Relaxed crystal structures

SrSiH (R-3m), relaxed in r2SCAN:
{"group": "R-3m", "cell": {"a": 4.021, "c": 25.563}, "sites": [["Sr", "6c", 0, 0, 0.0999], ["Si", "6c", 0, 0, 0.3485], ["H", "6c", 0, 0, 0.1982]]}

LiSr2PdH5 (P4mm), relaxed in r2SCAN:
{"group": "P4mm", "cell": {"a": 3.849, "c": 7.519}, "sites": [["Pd", "1a", 0, 0, 0], ["Li", "1a", 0, 0, 0.4953], ["Sr", "1b", 0.5, 0.5, 0.2443], ["Sr", "1b", 0.5, 0.5, 0.7474], ["H", "2c", 0.5, 0, -0.0172], ["H", "2c", 0.5, 0, 0.5071], ["H", "1a", 0, 0, 0.2436]]}

Sr2PdH6 (Fm-3m), relaxed in r2SCAN:
{"group": "Fm-3m", "cell": {"a": 7.611}, "sites": [["Sr", "8c", 0.25, 0.25, 0.25], ["Pd", "4a", 0, 0, 0], ["H", "24e", 0.232, 0, 0]]}

SrPdH3 (Pm-3m), no spin, relaxed in r2SCAN:
{"group": "Pm-3m", "cell": {"a": 3.824}, "sites": [["Sr", "1a", 0, 0, 0], ["Pd", "1b", 0.5, 0.5, 0.5], ["H", "3c", 0, 0.5, 0.5]]}

Sr2PdCuH6 (Fm-3m), relaxed in r2SCAN:
{"group": "Fm-3m", "cell": {"a": 7.567}, "sites": [["Sr", "8c", 0.25, 0.25, 0.25], ["Pd", "4a", 0, 0, 0], ["Cu", "4b", 0.5, 0.5, 0.5], ["H", "24e", 0.2556, 0, 0]]}

SrRhH3 (Pm-3m), relaxed in PBEsol:
{"group": "Pm-3m", "cell": {"a": 3.73}, "sites": [["Sr", "1a", 0, 0, 0], ["Rh", "1b", 0.5, 0.5, 0.5], ["H", "3c", 0, 0.5, 0.5]]}

SrPtH3 (Pm-3m), relaxed in PBEsol:
{"group": "Pm-3m", "cell": {"a": 3.803}, "sites": [["Sr", "1a", 0, 0, 0], ["Pt", "1b", 0.5, 0.5, 0.5], ["H", "3c", 0, 0.5, 0.5]]}

Sr2RhPtH6 (Fm-3m), relaxed in PBEsol:
{"group": "Fm-3m", "cell": {"a": 7.539}, "sites": [["Sr", "8c", 0.25, 0.25, 0.25], ["Rh", "4a", 0, 0, 0], ["Pt", "4b", 0.5, 0.5, 0.5], ["H", "24e", 0.2425, 0, 0]]}

LiSr3Pd2H9 (P4/mmm), relaxed in r2SCAN:
{"group": "P4/mmm", "cell": {"a": 3.844, "c": 11.37}, "sites": [["Li", "1b", 0, 0, 0.5], ["Pd", "2g", 0, 0, 0.1676], ["Sr", "1c", 0.5, 0.5, 0], ["Sr", "2h", 0.5, 0.5, 0.3331], ["H", "1a", 0, 0, 0], ["H", "4i", 0, 0.5, 0.1628], ["H", "2g", 0, 0, 0.3265], ["H", "2e", 0, 0.5, 0.5]]}

LiSr2RhH6 (Fm-3m), relaxed in PBEsol:
{"group": "Fm-3m", "cell": {"a": 7.611}, "sites": [["Sr", "8c", 0.25, 0.25, 0.25], ["Rh", "4a", 0, 0, 0], ["Li", "4b", 0.5, 0.5, 0.5], ["H", "24e", 0.2324, 0, 0]]}

LiSr2RhH6 (Fm-3m), relaxed in r2SCAN:
{"group": "Fm-3m", "cell": {"a": 7.67}, "sites": [["Sr", "8c", 0.25, 0.25, 0.25], ["Rh", "4a", 0, 0, 0], ["Li", "4b", 0.5, 0.5, 0.5], ["H", "24e", 0.234, 0, 0]]}

LiSr2PdH6 (P4/mmm), no spin, relaxed in r2SCAN:
{"group": "P4/mmm", "cell": {"a": 3.859, "c": 7.572}, "sites": [["Li", "1a", 0, 0, 0], ["Sr", "2h", 0.5, 0.5, 0.2488], ["Pd", "1b", 0, 0, 0.5], ["H", "2e", 0, 0.5, 0.5], ["H", "2f", 0, 0.5, 0], ["H", "2g", 0, 0, 0.2637]]}

LiSr2RhH6 (P4/mmm), relaxed in PBEsol:
{"group": "P4/mmm", "cell": {"a": 3.813, "c": 7.334}, "sites": [["Rh", "1a", 0, 0, 0], ["Li", "1b", 0, 0, 0.5], ["Sr", "2h", 0.5, 0.5, 0.2466], ["H", "2f", 0, 0.5, 0], ["H", "2e", 0, 0.5, 0.5], ["H", "2g", 0, 0, 0.2325]]}

LiSr2IrH6 (Fm-3m), relaxed in r2SCAN:
{"group": "Fm-3m", "cell": {"a": 7.743}, "sites": [["Sr", "8c", 0.25, 0.25, 0.25], ["Ir", "4a", 0, 0, 0], ["Li", "4b", 0.5, 0.5, 0.5], ["H", "24e", 0.2267, 0, 0]]}

Sr2CoH6 (Fm-3m), relaxed in r2SCAN:
{"group": "Fm-3m", "cell": {"a": 7.399}, "sites": [["Sr", "8c", 0.25, 0.25, 0.25], ["Co", "4a", 0, 0, 0], ["H", "24e", 0.2166, 0, 0]]}

LiSr4Pd3H12 (P4/mmm), relaxed in r2SCAN:
{"group": "P4/mmm", "cell": {"a": 3.825, "c": 15.306}, "sites": [["Li", "1b", 0, 0, 0.5], ["Pd", "1a", 0, 0, 0], ["Pd", "2g", 0, 0, 0.2512], ["Sr", "2h", 0.5, 0.5, 0.1245], ["Sr", "2h", 0.5, 0.5, 0.3762], ["H", "2f", 0, 0.5, 0], ["H", "2g", 0, 0, 0.1243], ["H", "4i", 0, 0.5, 0.2482], ["H", "2g", 0, 0, 0.3703], ["H", "2e", 0, 0.5, 0.5]]}

LiSr2PdH6 (P4/mmm), relaxed in r2SCAN:
{"group": "P4/mmm", "cell": {"a": 3.832, "c": 15.195}, "sites": [["Pd", "2g", 0, 0, 0.126], ["Li", "2g", 0, 0, 0.3767], ["Sr", "1c", 0.5, 0.5, 0], ["Sr", "2h", 0.5, 0.5, 0.2503], ["Sr", "1d", 0.5, 0.5, 0.5], ["H", "1a", 0, 0, 0], ["H", "4i", 0, 0.5, 0.1224], ["H", "2g", 0, 0, 0.2452], ["H", "4i", 0, 0.5, 0.3755], ["H", "1b", 0, 0, 0.5]]}

LiSr2PdH6 (P4/mmm), relaxed in r2SCAN:
{"group": "P4/mmm", "cell": {"a": 5.425, "c": 3.849}, "sites": [["Li", "1c", 0.5, 0.5, 0], ["Sr", "2e", 0, 0.5, 0.5], ["Pd", "1a", 0, 0, 0], ["H", "1b", 0, 0, 0.5], ["H", "1d", 0.5, 0.5, 0.5], ["H", "4j", 0.2424, 0.2424, 0]]}
